Relaxed structures: Cmcm NbB(010) on Fm-3m PmPo(100)

2 cells of NbB(010) on 1 of PmPo(100), with [10-1] along [011]; the film is strained by +1.7% and −2.3% in the plane and +0.4% along its normal. The learned potential PET-MAD placed the film on the substrate, for up to three pairs of terminations. DFT then relaxed up to 6 Å on each side of the interface, with the rest of the substrate held and the rest of the film rigid, and the same atoms of each slab alone.

The interface (12 B, 12 Nb, 4 Pm and 4 Po atoms), relaxed in r2SCAN+rVV10:
32
Lattice="4.5509 0 0 0 4.5509 0 0 0 38.4" pbc="T T F"
Po 0.013 4.548 7.278
Pm 2.294 2.276 7.883
Pm 0.011 0.002 10.764
Po 2.282 2.277 11.026
Po 0.009 0.001 14.044
Pm 2.284 2.276 14.231
Pm 0.009 0.005 17.305
Po 2.284 2.28 17.508
Nb 2.284 0.005 19.633
Nb 0.009 2.281 19.633
B 0.009 0.005 20.417
B 2.284 2.281 20.515
B 1.149 1.146 21.416
B 3.419 3.415 21.416
Nb 3.434 1.131 22.197
Nb 1.134 3.431 22.197
Nb 1.147 1.144 24.037
Nb 3.421 3.418 24.037
B 3.422 1.142 24.788
B 1.147 3.418 24.788
B 2.284 0.006 25.82
B 0.009 2.282 25.82
Nb 0.009 0.006 26.574
Nb 2.284 2.281 26.574
Nb 2.285 0.002 28.39
Nb 0.01 2.278 28.39
B 0.009 0.003 29.146
B 2.285 2.279 29.146
B 1.145 1.136 30.147
B 3.42 3.412 30.147
Nb 3.419 1.138 30.884
Nb 1.144 3.413 30.884

The strained slab of Cmcm NbB(010) alone (12 B and 12 Nb atoms), relaxed in r2SCAN+rVV10:
24
Lattice="4.5509 0 0 0 4.5509 0 0 0 25.6" pbc="T T F"
Nb 2.288 0.012 7.174
Nb 0.011 2.29 7.174
B 0.012 0.013 7.934
B 2.288 2.289 7.934
B 1.15 1.151 8.896
B 3.425 3.427 8.897
Nb 3.425 1.151 9.682
Nb 1.15 3.427 9.682
Nb 1.15 1.151 11.544
Nb 3.425 3.427 11.545
B 3.426 1.151 12.285
B 1.15 3.426 12.285
B 2.288 0.015 13.316
B 0.013 2.29 13.316
Nb 0.012 0.014 14.071
Nb 2.288 2.29 14.071
Nb 2.289 0.011 15.887
Nb 0.013 2.286 15.887
B 0.013 0.012 16.643
B 2.288 2.287 16.643
B 1.149 1.145 17.644
B 3.424 3.42 17.644
Nb 3.423 1.146 18.38
Nb 1.148 3.422 18.38
